Relaxed structures: amorphous Ta83Al17 oxide

A learned potential made each cell by melting and quenching, and DFT then relaxed it at 0 K.

A cell of the glass, with its volume free (Al5O70Ta25), relaxed in r2SCAN+rVV10:
100
Lattice="10.986 0 0 0 10.986 0 0 0 10.986" pbc="T T T"
Ta 6.357 0.887 0.004
Ta 3.652 3.011 0.089
O 1.137 7.696 0.142
O 1.722 0.118 0.291
Ta 7.89 7.63 0.526
O 3.971 9.185 0.534
O 4.366 1.096 0.68
Ta 0.071 2.961 0.831
O 2.064 2.881 1.059
O 4.395 4.49 1.084
O 9.305 3.755 1.202
O 9.867 6.989 1.205
O 10.571 9.57 1.164
Ta 3.133 10.572 1.344
O 7.705 5.937 1.524
O 7.888 9.198 1.498
Ta 9.244 10.78 1.494
O 10.396 1.365 1.641
O 7.058 0.991 1.821
Ta 0.442 7.894 1.973
O 0.339 4.409 2.342
Ta 9.39 5.333 2.283
O 1.951 6.777 2.497
O 1.968 9.348 2.472
Ta 4.982 5.502 2.583
O 5.552 7.273 2.87
O 3.592 0.252 3.107
O 6.115 4.299 3.302
O 8.932 10.867 3.339
O 10.722 6.545 3.463
O 10.842 8.973 3.614
Ta 1.571 5.244 3.661
O 3.525 5.235 3.694
Ta 7.412 0.918 3.927
O 6.186 10.114 3.902
O 8.73 5.081 3.966
Al 6.381 8.323 4.024
O 1.872 3.224 4.123
O 8.092 7.929 4.131
O 5.647 1.6 4.334
O 8.077 2.68 4.421
Ta 1.709 9.506 4.424
Al 7.315 4.28 4.551
Ta 4.614 0.06 4.739
O 1.236 0.26 4.81
Ta 9.746 7.986 4.935
O 3.481 9.424 4.992
O 10.647 2.243 5.449
Ta 1.496 2.078 5.478
O 1.345 5.589 5.452
O 5.713 7.865 5.58
O 1.078 8.199 5.641
O 8.084 0.579 5.69
O 6.624 5.295 5.774
O 3.407 1.228 5.877
O 9.967 6.658 6.295
Ta 8.96 2.169 6.387
O 9.501 9.149 6.36
O 5.623 10.625 6.402
Al 0.727 6.753 6.683
Ta 5.992 6.599 6.887
O 7.309 3.032 6.983
O 2.171 3.293 6.979
O 4.141 5.866 6.996
O 9.916 3.821 7.304
O 7.661 7.288 7.465
O 1.502 0.895 7.645
O 4.589 3.059 7.847
O 9.397 1.324 7.93
Ta 3.391 1.532 7.859
Ta 3.051 4.727 7.921
O 1.639 6.009 8.098
O 0.242 7.926 8.116
Ta 9.235 8.072 8.078
Ta 6.086 10.24 8.148
O 7.976 9.818 8.233
O 5.448 8.492 8.415
O 4.352 0.158 8.546
O 6.181 5.185 8.511
Ta 6.483 3.406 8.645
O 9.49 6.157 8.882
O 6.896 1.051 8.963
Ta 9.767 4.389 9.045
Al 8.777 0.188 9.074
O 2.041 9.636 9.189
O 10.384 10.339 9.24
Ta 1.76 7.83 9.417
Ta 0.946 0.338 9.454
O 2.732 1.954 9.613
O 8.16 3.575 9.598
O 3.527 7.312 9.607
O 3.344 4.405 9.733
O 8.775 8.228 9.968
O 0.01 1.826 10.177
Al 4.885 8.354 10.185
O 0.183 4.28 10.329
O 5.657 2.693 10.392
O 5.933 10.156 10.353
O 8.386 0.432 10.798
O 6.161 7.418 10.905
